Relaxed surfaces of ZrGeAl2 (I4/mmm)

Miller indices refer to the conventional cell with roughly a = 3.9 Å, c = 9.2 Å. A slab's termination, or an adsorbate's site, needn't be the most stable one. Unless it was free, the lattice is the bulk crystal's, which may come from another functional.

A (112) slab (8 Al, 4 Ge and 4 Zr atoms), relaxed in RPBE:
16
Lattice="5.4046 0 0 0 5.5571 0 0 0 22.1497" pbc="T T F"
Ge 5.116 2.779 7.08
Zr 5.283 0 7.547
Al 2.615 1.372 7.505
Al 2.615 4.185 7.505
Ge 3.854 0 9.833
Al 1.213 1.401 9.856
Zr 3.944 2.779 9.875
Al 1.213 4.156 9.856
Zr 2.58 0 12.275
Al 5.311 1.377 12.294
Ge 2.67 2.779 12.317
Al 5.311 4.18 12.294
Al 3.909 1.406 14.645
Zr 1.24 2.779 14.602
Al 3.909 4.151 14.645
Ge 1.408 0 15.07

A (112) slab with O added as an adsorbate (8 Al, 4 Ge, 1 O and 4 Zr atoms), relaxed in RPBE with the first 8 atoms held:
17
Lattice="5.4046 0 0 0 5.5571 0 0 0 22.1497" pbc="T T F"
Ge 5.116 2.779 5.83
Zr 5.283 0 6.297
Al 2.615 1.372 6.255
Al 2.615 4.185 6.255
Ge 3.854 0 8.583
Al 1.213 1.401 8.606
Zr 3.944 2.779 8.625
Al 1.213 4.156 8.606
Al 5.265 1.388 11.029
Ge 2.681 2.786 11.003
Al 5.264 4.178 11.027
Zr 2.566 0.007 11.074
Zr 1.345 2.787 13.292
Al 4.013 1.357 13.478
Al 4.013 4.215 13.475
Ge 1.282 0.009 13.764
O 3.25 2.787 14.366
